Relaxed structures from a DFT study of an N vacancy near the interface of SiO2 on Si3N4

They can include metastable forms and reference structures, such as a clean host or a free molecule. Learned potentials proposed many of the starting structures, and made any amorphous part.

A periodic cell (H11N80O75Si97, charge +3), relaxed in r2SCAN:
263
Lattice="11.3 0 0 0 11.3 0 0.0291 0.0511 25.4063" pbc="T T T"
O 6.275 10.105 0.118
Si 1.093 7.875 0.171
Si 6.872 8.601 0.241
Si 3.202 9.735 0.32
O 10.505 10.577 0.285
O 8.971 5.917 0.361
N 10.717 7.867 0.448
Si 9.652 2.255 0.612
O 11.116 2.945 0.815
O 4.998 5.891 0.836
N 4.121 8.314 0.851
N 1.66 9.338 0.911
Si 1.173 2.008 1.005
Si 3.565 3.863 1.148
Si 6.154 4.784 1.101
N 3.794 11.148 1.081
N 8.326 3.102 1.227
Si 5.522 10.917 1.256
Si 10 6.626 1.389
O 2.584 2.615 1.506
N 6.281 1.046 1.578
N 9.303 0.894 1.801
N 5.107 3.537 1.775
Si 1.535 6.321 1.802
N 6.623 7.95 1.837
Si 10.649 11.138 1.83
N 11.249 5.562 1.915
Si 7.796 1.595 2.014
N 2.712 5.06 2.062
N 0.696 0.918 2.202
N 7.15 5.271 2.434
Si 5.03 8.415 2.38
Si 1.311 9.262 2.604
Si 5.548 2.161 2.713
Si 8.084 3.877 2.741
N 5.224 10.056 2.782
Si 7.419 6.911 2.932
N 9.164 7.087 2.921
N 10.981 9.831 2.869
Si 3.783 11.034 2.874
H 10.276 9.105 2.952
N 1.489 7.619 3.083
N 7.132 2.535 3.372
Si 11.042 4.663 3.365
H 3.646 6.908 3.502
N 2.408 10.234 3.521
N 4.331 1.268 3.609
N 0.948 3.475 3.617
Si 2.461 4.309 3.638
N 9.535 3.907 3.672
N 4.443 7.494 3.709
H 9.722 1.583 3.842
Si 0.735 1.752 3.796
N 10.491 1.385 4.463
Si 9.721 6.738 4.544
N 2.492 5.702 4.591
N 11.217 6.001 4.607
N 6.881 7.252 4.609
Si 1.392 6.939 4.669
N 3.479 3.558 4.839
N 1.964 1.197 4.898
Si 3.543 1.899 5.052
Si 1.913 10.766 5.089
H 7.438 2.419 5.17
Si 5.267 7.16 5.164
N 8.577 5.528 5.269
Si 9.102 3.913 5.376
Si 10.308 0.333 5.745
N 0.35 10.429 5.656
N 8.081 2.68 5.931
Si 3.31 4.976 5.855
N 9.297 7.796 5.852
N 4.869 5.659 6.025
Si 7.846 6.837 5.987
N 1.896 7.695 6.173
N 3.089 10.169 6.228
H 10.983 4.886 6.268
N 8.946 10.705 6.259
H 5.563 10.674 6.407
N 4.192 1.57 6.644
N 10.275 4.223 6.58
N 5.087 8.252 6.551
Si 3.362 8.55 6.767
Si 9.325 9.112 6.893
Si 4.296 11.166 6.953
N 10.764 0.888 7.273
N 2.274 5.161 7.283
Si 5.794 5.271 7.448
N 7.014 6.557 7.429
Si 0.382 10.662 7.357
Si 7.472 2.499 7.525
N 6.074 3.553 7.629
Si 1.844 6.795 7.693
N 7.721 9.177 7.734
Si 7.999 10.918 7.736
N 6.814 0.882 7.907
Si 6.363 8.146 7.889
N 10.778 9.322 7.943
N 1.641 0.228 8.146
Si 4.678 2.562 8.07
Si 10.235 3.833 8.239
N 0.567 3.196 8.258
N 3.188 7.697 8.3
Si 0.536 1.509 8.398
N 8.926 2.751 8.486
Si 1.982 4.099 8.595
N 4.229 10.868 8.677
N 3.256 3.087 8.855
N 4.892 5.549 8.853
N 0.603 6.969 8.893
Si 5.673 0.387 9.238
N 8.895 11.207 9.179
Si 0.261 8.619 9.285
Si 2.615 10.989 9.432
N 10.207 4.926 9.539
Si 4.31 7.028 9.459
N 5.627 8.162 9.472
Si 9.398 1.515 9.599
H 5.25 4.982 9.616
N 5.104 1.882 9.69
N 1.724 9.547 9.851
N 11.097 1.32 9.957
N 1.719 4.858 10.122
H 9.355 4.922 10.085
Si 0.257 5.776 10.177
N 6.484 10.657 10.283
Si 3.575 2.316 10.414
N 2.418 1.011 10.661
Si 8.061 11.198 10.685
N 10.923 8.695 10.873
Si 5.876 9.156 10.864
N 8.434 1.606 10.983
N 3.861 6.511 11.04
H 8.798 7.077 11.004
Si 2.926 5.033 11.349
Si 0.653 0.885 11.387
Si 1.192 9.219 11.466
N 3.672 3.494 11.698
N 11.171 6.275 11.806
Si 9.964 7.56 11.757
O 7.062 8.753 11.926
N 4.473 9.188 11.917
N 8.716 10.776 12.229
Si 3.774 7.652 12.34
N 0.961 10.691 12.26
N 2.039 8.018 12.396
Si 9.081 1.194 12.502
N 10.786 1.619 12.592
O 2.21 5.41 12.765
Si 1.146 6.621 12.935
O 5.597 4.748 12.965
Si 7.452 9.948 13.011
N 6.098 11.071 13.03
Si 4.523 3.54 13.265
N 9.602 8.159 13.314
Si 4.617 10.261 13.331
O 3.259 11.133 13.527
O 5.397 2.237 13.576
H 10.204 8.941 13.555
O 8.039 1.659 13.674
N 4.644 7.068 13.778
Si 1.697 10.755 13.81
Si 6.508 1.157 13.962
Si 5.985 5.959 13.969
O 7.44 6.739 13.955
Si 0.098 1.9 14.151
O 1.169 3.097 14.208
O 0.829 6.886 14.51
Si 8.412 7.94 14.537
O 0.896 0.569 14.622
O 3.587 3.731 14.614
O 1.497 9.426 14.673
N 7.579 9.449 14.653
N 4.857 9.563 14.913
O 10.226 2.168 15.21
Si 4.509 7.939 15.276
Si 2.238 3.289 15.429
O 6.106 5.164 15.394
O 6.4 0.543 15.474
Si 1.514 8.025 15.47
Si 6.303 10.203 15.642
O 3.036 7.65 15.853
O 9.148 7.791 15.963
O 2.392 1.865 16.251
O 5.617 7.421 16.373
O 1.555 4.38 16.468
Si 10.211 2.007 16.815
O 10.522 5.794 16.799
Si 6.322 5.994 16.766
O 0.795 8.233 16.893
O 8.702 1.642 17.201
Si 9.322 6.789 17.218
O 0.039 0.952 17.278
O 7.847 6.099 17.3
O 6.201 9.967 17.25
Si 1.646 0.889 17.374
Si 0.224 4.675 17.387
O 1.936 10.569 17.503
O 10.609 3.37 17.551
O 5.535 5.218 17.922
Si 1.172 9.252 18.11
O 4.669 2.802 18.298
Si 7.96 1.807 18.616
Si 5.838 10.771 18.613
O 4.37 0.157 18.698
O 2.242 1.575 18.733
O 9.677 7.477 18.657
O 11.046 9.71 18.734
O 6.817 0.718 18.753
O 7.245 3.266 18.777
Si 5.754 3.898 18.802
O 0.588 5.118 18.895
Si 3.826 1.636 19.046
O 2.021 8.387 19.24
Si 9.954 8.819 19.537
O 9.062 1.45 19.74
O 8.525 9.521 19.788
O 5.995 9.837 19.935
O 5.448 4.443 20.319
O 3.697 6.472 20.285
Si 0.666 4.964 20.487
Si 2.389 7.454 20.521
O 3.954 2.124 20.608
O 1.835 3.837 20.719
Si 7.331 9.804 20.857
O 1.212 6.416 20.992
O 10.602 8.702 21.037
Si 4.733 5.603 21.143
Si 8.96 0.93 21.268
O 10.615 4.474 21.279
Si 3.026 3.091 21.453
O 7.66 11.265 21.525
O 10.246 11.319 21.651
O 2.835 8.36 21.793
O 7.181 8.652 21.998
O 8.911 2.352 22.064
O 5.697 6.455 22.066
Si 10.811 9.886 22.147
O 3.813 4.527 22.24
Si 9.986 3.502 22.458
O 1.076 10.126 22.495
O 2.574 2.233 22.708
Si 6.765 7.371 22.896
O 11.231 2.632 23.004
Si 2.168 9.085 23.068
O 8.051 6.453 23.262
O 10.077 9.354 23.481
Si 1.364 2.717 23.66
O 9.319 4.306 23.703
O 1.665 4.371 23.823
Si 3.202 4.896 23.823
O 1.407 7.962 23.985
O 3.623 6.424 24.114
O 3.236 9.783 24.083
Si 8.316 5.348 24.432
N 6.075 7.742 24.422
H 9.513 1.771 24.673
O 1.485 1.667 24.873
O 3.852 3.957 24.941
O 6.9 4.759 25.016
Si 9.963 9.239 25.074
Si 4.68 7.125 25.192
O 8.443 8.864 25.382

A periodic cell (H11N80O75Si97, charge +3), relaxed in r2SCAN:
263
Lattice="11.3 0 0 0 11.3 0 0.0291 0.0511 25.4063" pbc="T T T"
Si 0.657 8.766 0.059
O 6.189 10.081 0.116
Si 6.722 8.555 0.234
O 10.768 10.268 0.159
O 8.957 5.883 0.361
N 10.61 7.842 0.38
Si 3.293 9.744 0.351
Si 9.721 2.208 0.568
O 4.972 5.884 0.825
N 4.16 8.328 0.9
Si 1.198 1.972 1.041
O 11.129 2.914 0.978
N 1.774 9.402 1.05
Si 6.116 4.766 1.078
N 8.398 3.007 1.228
N 3.824 11.151 1.156
Si 3.518 3.771 1.309
Si 5.538 10.886 1.314
Si 10.005 6.571 1.373
N 9.32 0.699 1.579
N 6.337 0.99 1.59
O 2.601 2.477 1.66
N 5.127 3.456 1.725
Si 1.602 6.121 1.748
N 6.619 7.91 1.846
Si 10.709 11.045 1.816
N 11.258 5.517 1.903
Si 7.87 1.508 1.984
N 0.725 0.817 2.189
N 2.743 4.932 2.294
N 7.144 5.211 2.416
Si 5.045 8.389 2.432
Si 5.604 2.107 2.713
Si 8.102 3.822 2.715
Si 1.388 9.175 2.701
N 11.023 9.716 2.828
N 5.258 10.025 2.844
Si 7.419 6.855 2.925
N 9.169 7.039 2.903
Si 3.818 11.004 2.941
N 1.551 7.505 3.016
H 10.305 9.015 2.975
N 7.194 2.467 3.356
Si 11.04 4.621 3.37
H 3.664 6.835 3.492
N 2.458 10.162 3.602
N 4.385 1.245 3.658
N 0.912 3.41 3.7
N 9.533 3.867 3.684
N 4.428 7.449 3.733
Si 0.744 1.675 3.802
Si 2.423 4.23 3.818
H 9.738 1.83 4.03
N 10.481 1.256 4.396
Si 9.717 6.713 4.536
N 11.216 5.981 4.586
N 6.872 7.233 4.598
N 2.473 5.645 4.714
Si 1.405 6.891 4.664
N 1.991 1.147 4.899
N 3.466 3.507 4.981
Si 3.574 1.85 5.107
Si 1.929 10.731 5.142
H 7.45 2.398 5.178
N 8.563 5.523 5.24
Si 5.27 7.123 5.181
Si 9.088 3.927 5.394
N 0.348 10.408 5.662
Si 10.297 0.304 5.751
N 9.301 7.784 5.838
N 8.089 2.667 5.938
Si 3.326 4.952 5.959
Si 7.846 6.826 5.976
N 4.889 5.628 6.055
N 1.886 7.687 6.172
H 10.987 4.862 6.283
N 3.098 10.145 6.281
N 8.94 10.683 6.275
H 5.575 10.621 6.465
N 10.271 4.206 6.589
N 5.091 8.22 6.561
N 4.211 1.521 6.693
Si 3.368 8.518 6.778
Si 9.324 9.089 6.897
Si 4.312 11.125 7.007
N 10.763 0.878 7.27
N 2.28 5.162 7.358
N 7.036 6.538 7.432
Si 0.375 10.65 7.369
Si 7.479 2.477 7.538
Si 5.821 5.249 7.472
N 6.083 3.528 7.648
Si 1.827 6.795 7.714
N 7.728 9.152 7.75
Si 8.002 10.893 7.758
N 6.822 0.863 7.931
Si 6.371 8.121 7.899
N 10.775 9.307 7.951
Si 4.684 2.545 8.102
N 1.637 0.215 8.156
Si 10.238 3.821 8.247
N 0.569 3.182 8.277
N 3.181 7.688 8.311
Si 0.531 1.497 8.403
N 8.93 2.735 8.495
Si 1.974 4.083 8.642
N 4.231 10.85 8.727
N 3.26 3.08 8.878
N 4.915 5.536 8.87
N 0.592 6.963 8.917
N 8.902 11.193 9.197
Si 5.677 0.378 9.269
Si 0.252 8.613 9.302
N 10.198 4.914 9.549
Si 4.308 7.013 9.462
N 5.629 8.145 9.478
Si 2.609 10.982 9.452
Si 9.398 1.505 9.615
H 5.258 4.974 9.644
N 5.107 1.872 9.721
N 1.714 9.541 9.863
N 11.094 1.304 9.962
H 9.34 4.912 10.085
N 1.695 4.837 10.163
Si 0.241 5.766 10.199
N 6.496 10.642 10.293
Si 3.574 2.308 10.439
N 2.411 1.007 10.675
Si 8.068 11.186 10.705
N 10.913 8.697 10.888
Si 5.874 9.147 10.867
N 8.433 1.595 10.997
N 3.84 6.505 11.035
H 8.786 7.086 11.032
Si 0.648 0.885 11.398
Si 2.913 5.026 11.371
Si 1.184 9.218 11.48
N 3.661 3.489 11.716
N 11.158 6.28 11.823
Si 9.954 7.568 11.78
O 7.051 8.755 11.941
N 4.459 9.193 11.902
Si 3.762 7.654 12.327
N 0.956 10.691 12.27
N 8.711 10.772 12.254
N 2.031 8.018 12.403
Si 9.081 1.192 12.522
N 10.786 1.623 12.595
O 2.208 5.419 12.787
O 5.596 4.759 12.911
Si 1.137 6.624 12.952
Si 7.433 9.953 13.026
N 6.085 11.081 13.028
Si 4.53 3.556 13.274
N 9.606 8.183 13.333
Si 4.604 10.266 13.316
O 3.25 11.139 13.528
O 5.407 2.254 13.586
H 10.218 8.957 13.578
O 8.037 1.65 13.694
N 4.657 7.069 13.743
Si 1.69 10.76 13.825
Si 6.016 5.97 13.905
O 7.455 6.77 13.873
Si 6.5 1.16 13.975
Si 0.116 1.921 14.147
O 1.22 3.087 14.17
O 0.81 6.896 14.519
Si 8.402 7.947 14.537
O 0.884 0.574 14.626
O 3.606 3.765 14.626
O 1.5 9.426 14.679
N 7.547 9.449 14.668
N 4.843 9.55 14.889
O 10.254 2.239 15.197
O 6.197 5.162 15.304
Si 4.51 7.917 15.25
Si 2.248 3.303 15.428
O 6.37 0.537 15.48
Si 1.515 8.025 15.478
Si 6.265 10.202 15.667
O 3.039 7.625 15.821
O 9.103 7.773 15.971
O 2.408 1.881 16.244
O 5.64 7.403 16.313
O 1.518 4.379 16.445
Si 6.32 5.961 16.706
Si 10.216 2.023 16.8
O 10.489 5.789 16.794
O 0.817 8.235 16.905
O 8.71 1.598 17.131
O 0.05 0.972 17.242
Si 9.288 6.773 17.23
O 7.812 6.083 17.326
O 6.086 9.965 17.264
Si 1.655 0.916 17.376
Si 0.202 4.68 17.394
O 1.938 10.592 17.48
O 10.582 3.376 17.572
O 5.428 5.13 17.72
Si 1.167 9.29 18.106
O 4.623 2.805 18.403
Si 7.928 1.807 18.522
O 7.223 3.264 18.597
Si 5.781 10.787 18.643
O 6.806 0.701 18.686
O 2.204 1.592 18.745
Si 5.747 3.923 18.733
O 9.655 7.49 18.65
O 11.009 9.74 18.669
O 4.331 0.182 18.814
O 0.584 5.155 18.879
Si 3.764 1.664 19.168
O 2.004 8.478 19.266
Si 9.949 8.842 19.506
O 9.015 1.506 19.676
O 8.524 9.526 19.818
O 5.993 9.846 19.953
O 5.666 4.661 20.165
O 3.761 6.632 20.198
Si 0.673 5 20.48
Si 2.415 7.501 20.51
O 3.835 2.14 20.715
O 1.747 3.823 20.746
Si 7.325 9.839 20.875
Si 4.753 5.652 21.047
O 1.24 6.457 20.96
O 10.663 8.758 20.985
Si 8.929 1.001 21.204
O 10.575 4.575 21.253
Si 3.061 3.3 21.525
O 7.646 11.323 21.497
O 10.223 0.089 21.565
O 2.779 8.419 21.829
O 8.916 2.408 22.015
O 3.897 4.621 21.955
O 5.699 6.55 21.983
O 7.187 8.733 22.065
Si 10.804 9.977 22.054
Si 9.989 3.564 22.409
O 1.053 10.293 22.448
O 2.62 2.599 22.891
Si 6.718 7.4 22.87
O 11.243 2.71 22.961
Si 2.153 9.258 23.032
O 8.015 6.513 23.311
O 9.949 9.42 23.348
Si 1.318 2.962 23.725
O 9.286 4.328 23.67
O 1.23 4.628 24.039
O 1.202 8.351 24.03
O 3.221 9.867 24.12
O 3.362 6.626 24.245
Si 8.286 5.346 24.414
N 5.972 7.723 24.396
H 9.691 1.815 24.59
O 1.437 1.803 24.88
Si 2.343 5.494 24.853
Si 9.745 9.13 24.892
O 6.899 4.718 25.027
O 3.338 4.228 25.185
Si 4.597 7.124 25.194
O 8.281 8.883 25.309

A periodic cell (H11N80O75Si97, net moment 1 μB), relaxed in r2SCAN:
263
Lattice="11.3 0 0 0 11.3 0 0.0291 0.0511 25.4063" pbc="T T T"
O 6.281 10.116 0.118
Si 1.1 7.874 0.187
O 8.985 5.934 0.348
Si 6.873 8.609 0.255
Si 3.21 9.741 0.333
O 10.5 10.585 0.295
N 10.723 7.866 0.443
Si 9.648 2.271 0.641
O 11.128 2.946 0.793
O 5.008 5.881 0.821
N 4.126 8.32 0.851
N 1.666 9.342 0.91
Si 1.179 2.006 1.015
Si 6.176 4.787 1.119
N 3.806 11.158 1.072
Si 3.574 3.869 1.157
N 8.337 3.133 1.264
Si 5.535 10.929 1.267
Si 10.002 6.633 1.409
O 2.6 2.61 1.479
N 6.302 1.058 1.584
N 9.301 0.905 1.792
N 5.12 3.539 1.765
Si 1.532 6.321 1.823
N 6.622 7.951 1.827
N 11.249 5.555 1.913
Si 10.647 11.153 1.856
Si 7.809 1.621 2.048
N 2.714 5.059 2.057
N 0.706 0.916 2.198
N 7.16 5.293 2.437
Si 5.039 8.424 2.399
Si 1.317 9.267 2.616
Si 5.556 2.169 2.723
Si 8.098 3.908 2.803
N 5.235 10.068 2.777
N 9.172 7.121 2.897
N 10.986 9.828 2.86
Si 3.79 11.043 2.88
Si 7.421 6.936 2.97
H 10.279 9.115 3.001
N 1.488 7.62 3.086
N 7.127 2.555 3.389
Si 11.05 4.652 3.382
H 3.63 6.937 3.531
N 2.415 10.243 3.512
N 4.338 1.277 3.596
N 0.965 3.463 3.596
N 9.566 3.873 3.697
Si 2.469 4.309 3.652
N 4.434 7.518 3.713
Si 0.749 1.742 3.817
H 9.751 1.857 4.083
N 10.52 1.331 4.463
Si 9.707 6.716 4.535
N 2.497 5.705 4.583
N 11.218 5.999 4.586
N 6.868 7.386 4.582
Si 1.391 6.938 4.691
N 3.501 3.567 4.827
N 1.995 1.193 4.886
Si 3.561 1.91 5.062
N 8.489 5.548 5.106
Si 1.935 10.763 5.111
H 7.476 2.458 5.212
Si 5.287 7.229 5.178
Si 9.109 4.018 5.441
N 0.375 10.436 5.662
Si 10.337 0.339 5.799
N 9.32 7.773 5.84
N 8.149 2.703 5.944
Si 3.34 4.998 5.858
Si 7.837 6.842 5.926
N 4.896 5.679 5.997
N 1.911 7.69 6.176
N 3.127 10.157 6.202
H 5.613 10.739 6.232
N 8.982 10.682 6.264
H 10.969 4.948 6.36
N 4.23 1.575 6.62
N 10.261 4.277 6.627
N 5.115 8.304 6.553
Si 3.399 8.541 6.79
Si 9.355 9.084 6.892
Si 4.371 11.152 6.882
N 10.787 0.853 7.338
N 2.303 5.148 7.274
Si 5.829 5.272 7.415
N 7.036 6.561 7.386
Si 0.406 10.644 7.38
Si 7.543 2.484 7.543
N 6.134 3.554 7.598
Si 1.87 6.776 7.703
N 7.753 9.162 7.739
Si 8.058 10.901 7.754
N 6.866 0.859 7.87
Si 6.375 8.151 7.861
N 10.818 9.278 7.931
Si 4.742 2.568 8.048
N 1.685 0.192 8.139
N 0.657 3.134 8.243
Si 10.323 3.764 8.228
N 3.208 7.668 8.294
Si 0.587 1.474 8.472
N 8.989 2.699 8.508
Si 2.019 4.054 8.58
N 4.317 10.815 8.587
N 3.344 3.108 8.849
N 4.939 5.54 8.833
N 0.619 6.947 8.896
Si 5.721 0.364 9.184
N 8.931 11.165 9.209
Si 0.305 8.605 9.289
Si 4.329 7.008 9.435
Si 2.693 10.943 9.4
N 10.262 4.857 9.547
N 5.644 8.145 9.463
Si 9.463 1.468 9.644
N 5.196 1.874 9.638
H 5.293 4.961 9.588
N 1.76 9.525 9.857
N 11.145 1.311 10.031
H 9.444 4.76 10.13
N 1.76 4.851 10.101
Si 0.284 5.74 10.161
N 6.482 10.643 10.286
Si 3.657 2.258 10.371
N 2.634 0.904 10.585
Si 8.064 11.178 10.679
Si 5.861 9.146 10.844
N 10.93 8.701 10.866
N 8.408 1.578 10.981
N 3.886 6.496 11.029
H 8.817 7.067 10.977
Si 2.948 5.01 11.318
Si 0.747 1.084 11.518
Si 1.185 9.279 11.46
N 3.701 3.47 11.672
Si 9.989 7.551 11.722
N 11.181 6.256 11.794
O 7.012 8.725 11.947
N 4.452 9.178 11.914
Si 3.75 7.641 12.312
N 0.939 10.732 12.276
N 8.648 10.764 12.259
N 2.032 8.034 12.409
Si 8.98 1.19 12.533
N 10.603 1.623 12.694
O 2.234 5.413 12.742
Si 1.153 6.618 12.904
O 5.594 4.698 13
Si 7.389 9.939 13.005
N 6.033 11.052 13.057
Si 4.469 3.518 13.253
N 9.593 8.141 13.291
Si 4.554 10.241 13.326
H 10.135 8.981 13.482
O 3.222 11.12 13.598
O 7.918 1.669 13.697
O 5.284 2.199 13.65
N 4.633 7.041 13.775
Si 1.635 10.788 13.811
Si 6.418 1.134 13.986
Si 5.965 5.936 13.967
O 7.43 6.704 13.97
Si 0.016 1.915 14.161
O 1.068 3.141 14.268
O 0.814 6.868 14.493
Si 8.401 7.929 14.501
O 3.526 3.749 14.611
O 0.854 0.602 14.666
N 7.544 9.422 14.652
O 1.419 9.455 14.702
N 4.817 9.535 14.921
O 10.197 2.212 15.292
Si 4.473 7.915 15.257
Si 2.184 3.305 15.424
O 6.087 5.158 15.414
Si 1.477 8.029 15.432
O 6.343 0.51 15.507
Si 6.264 10.167 15.628
O 2.995 7.646 15.834
O 9.13 7.773 15.947
O 2.366 1.889 16.276
O 5.555 7.408 16.4
O 1.537 4.387 16.515
O 10.467 5.76 16.823
Si 6.286 5.999 16.77
Si 10.206 2.017 16.87
O 0.778 8.207 16.89
O 8.692 1.649 17.248
Si 9.287 6.79 17.208
O 11.317 0.942 17.335
O 7.805 6.12 17.328
O 6.188 9.94 17.258
Si 1.626 0.885 17.363
Si 0.202 4.675 17.415
O 1.924 10.561 17.499
O 10.618 3.356 17.658
O 5.517 5.209 17.939
Si 1.161 9.237 18.087
O 4.659 2.787 18.309
Si 7.939 1.799 18.647
Si 5.83 10.752 18.606
O 4.363 0.142 18.713
O 2.231 1.547 18.743
O 9.65 7.485 18.651
O 11.044 9.701 18.733
O 6.803 0.704 18.776
O 7.223 3.257 18.82
Si 5.733 3.891 18.814
O 0.572 5.172 18.912
Si 3.809 1.62 19.049
O 2.007 8.382 19.242
Si 9.946 8.82 19.532
O 9.04 1.445 19.773
O 8.523 9.538 19.792
O 5.991 9.828 19.943
O 5.422 4.437 20.331
O 3.687 6.475 20.289
Si 0.659 4.978 20.496
Si 2.38 7.461 20.528
O 3.936 2.122 20.611
O 1.829 3.846 20.709
Si 7.326 9.801 20.862
O 1.211 6.422 21.022
O 10.588 8.701 21.037
Si 4.718 5.606 21.154
Si 8.953 0.923 21.298
O 10.609 4.473 21.283
Si 3.015 3.1 21.455
O 7.651 11.257 21.549
O 10.24 11.313 21.665
O 2.837 8.368 21.795
O 7.185 8.642 21.992
O 8.909 2.348 22.087
O 5.694 6.46 22.059
O 3.799 4.534 22.243
Si 10.81 9.876 22.158
Si 9.987 3.503 22.472
O 1.08 10.118 22.482
O 2.563 2.242 22.707
Si 6.762 7.369 22.908
O 11.238 2.634 22.996
Si 2.17 9.085 23.082
O 8.045 6.444 23.253
O 10.09 9.351 23.492
Si 1.363 2.722 23.677
O 9.325 4.321 23.698
O 1.659 4.379 23.821
Si 3.196 4.906 23.841
O 1.411 7.963 23.989
O 3.629 6.432 24.112
O 3.238 9.791 24.084
Si 8.32 5.356 24.445
N 6.072 7.753 24.419
H 9.491 1.819 24.689
O 1.487 1.662 24.872
O 3.85 3.957 24.937
O 6.907 4.758 25.014
Si 9.969 9.243 25.096
Si 4.685 7.132 25.207
O 8.439 8.865 25.352
